Relaxed crystal structures

CsAlTiO4 (R-3m), relaxed in r2SCAN:
{"group": "R-3m", "cell": {"a": 5.821, "c": 28.454}, "sites": [["Cs", "6c", 0, 0, 0.2998], ["Al", "6c", 0, 0, 0.0608], ["Ti", "6c", 0, 0, 0.4362], ["O", "3a", 0, 0, 0], ["O", "3b", 0, 0, 0.5], ["O", "18h", 0.1671, 0.8329, 0.079]]}

CsAlTiO4 (R-3m), relaxed in r2SCAN+U:
{"group": "R-3m", "cell": {"a": 5.823, "c": 28.507}, "sites": [["Cs", "6c", 0, 0, 0.2999], ["Al", "6c", 0, 0, 0.0607], ["Ti", "6c", 0, 0, 0.4362], ["O", "3a", 0, 0, 0], ["O", "3b", 0, 0, 0.5], ["O", "18h", 0.1669, 0.8331, 0.0789]]}

CsAlTiO4 (R3m), relaxed in r2SCAN:
{"group": "R3m", "cell": {"a": 5.867, "c": 27.952}, "sites": [["Cs", "3a", 0, 0, 0.2876], ["Cs", "3a", 0, 0, 0.6897], ["Al", "3a", 0, 0, 0.053], ["Al", "3a", 0, 0, 0.5516], ["Ti", "3a", 0, 0, 0.4266], ["Ti", "3a", 0, 0, 0.925], ["O", "3a", 0, 0, -0.0104], ["O", "3a", 0, 0, 0.4898], ["O", "9b", 0.1671, 0.8329, 0.0684], ["O", "9b", 0.8274, 0.1726, 0.909]]}

Li5AlO4 (P2221), relaxed in r2SCAN:
{"group": "P222_1", "cell": {"a": 8.744, "b": 4.531, "c": 4.49}, "sites": [["Al", "2a", 0.1175, 0, 0], ["Li", "2b", 0.8952, 0.5, 0], ["Li", "2a", 0.398, 0, 0], ["Li", "2a", 0.6627, 0, 0], ["Li", "2b", 0.3515, 0.5, 0], ["Li", "2b", 0.6209, 0.5, 0], ["O", "2c", 0, 0.2061, 0.25], ["O", "2d", 0.5, 0.2598, 0.25], ["O", "4e", 0.2406, 0.7702, 0.22]]}

CsTlAl2O4 (C2), relaxed in r2SCAN:
{"group": "C2", "cell": {"a": 9.928, "b": 5.742, "c": 9.892, "beta": 109.84}, "sites": [["Cs", "4c", 0.1986, 0.5, 0.0915], ["Tl", "4c", 0.3254, 0.6283, 0.4876], ["Al", "4c", 0.0645, 0.0029, 0.1863], ["Al", "4c", 0.4397, 0.0093, 0.3101], ["O", "2a", 0, 0.0242, 0], ["O", "2b", 0, 0.4877, 0.5], ["O", "4c", 0.2525, 0.9946, 0.2499], ["O", "4c", 0.9989, 0.7528, 0.2431], ["O", "4c", 0.511, 0.752, 0.261]]}

CsTlAl2O4 (C2), relaxed in PBEsol:
{"group": "C2", "cell": {"a": 9.913, "b": 5.729, "c": 9.866, "beta": 109.62}, "sites": [["Cs", "4c", 0.1967, 0.5, 0.0931], ["Tl", "4c", 0.3232, 0.639, 0.487], ["Al", "4c", 0.0599, 0.003, 0.1854], ["Al", "4c", 0.4357, 0.0105, 0.3093], ["O", "2a", 0, 0.0477, 0], ["O", "2b", 0, 0.5074, 0.5], ["O", "4c", 0.2482, 0.9898, 0.2546], ["O", "4c", 0.9881, 0.7452, 0.2273], ["O", "4c", 0.5066, 0.746, 0.267]]}

CsTlAl2O4 (R3), relaxed in r2SCAN:
{"group": "R3", "cell": {"a": 5.579, "c": 14.208}, "sites": [["Tl", "3a", 0, 0, 0.397], ["Cs", "3a", 0, 0, 0.637], ["Al", "3a", 0, 0, 0.1237], ["Al", "3a", 0, 0, 0.8752], ["O", "3a", 0, 0, -0.001], ["O", "9b", 0.4255, -0.0025, 0.4966]]}

CsTlAl2O4 (Pmc21), relaxed in r2SCAN:
{"group": "Pmc2_1", "cell": {"a": 5.654, "b": 8.087, "c": 5.757}, "sites": [["Cs", "2a", 0, 0.1425, 0], ["Tl", "2b", 0.5, 0.3988, 0.1765], ["Al", "2a", 0, 0.3771, 0.5101], ["Al", "2b", 0.5, 0.1199, 0.5429], ["O", "2a", 0, 0.4987, 0.2585], ["O", "2b", 0.5, 0.0254, 0.815], ["O", "4c", 0.2521, 0.2499, 0.5025]]}

KTlAl2O4 (R3), relaxed in r2SCAN:
{"group": "R3", "cell": {"a": 5.4, "c": 13.964}, "sites": [["Tl", "3a", 0, 0, 0.386], ["K", "3a", 0, 0, 0.6329], ["Al", "3a", 0, 0, 0.1252], ["Al", "3a", 0, 0, 0.8746], ["O", "3a", 0, 0, -0.0006], ["O", "9b", 0.388, -0.0028, 0.4973]]}

KTlAl2O4 (P21), relaxed in r2SCAN:
{"group": "P2_1", "cell": {"a": 5.616, "b": 5.397, "c": 7.727, "beta": 92.81}, "sites": [["K", "2a", -0.0362, 0.77, 0.3797], ["Tl", "2a", 0.5372, 0.2824, 0.8748], ["Al", "2a", 0.0169, 0.2728, 0.1279], ["Al", "2a", 0.5166, 0.2764, 0.3767], ["O", "2a", 0.0544, -0.0331, 0.0517], ["O", "2a", 0.2712, 0.3852, 0.2464], ["O", "2a", 0.7888, 0.2714, 0.2756], ["O", "2a", 0.4421, -0.0251, 0.4433]]}

KTlAl2O4 (P2221), relaxed in r2SCAN:
{"group": "P222_1", "cell": {"a": 7.81, "b": 5.513, "c": 5.495}, "sites": [["K", "2a", 0.6201, 0, 0], ["Tl", "2b", 0.8749, 0.5, 0], ["Al", "2a", 0.1269, 0, 0], ["Al", "2b", 0.3764, 0.5, 0], ["O", "2c", 0, 0.9141, 0.25], ["O", "2d", 0.5, 0.5941, 0.25], ["O", "4e", 0.2555, 0.2458, 0.0906]]}
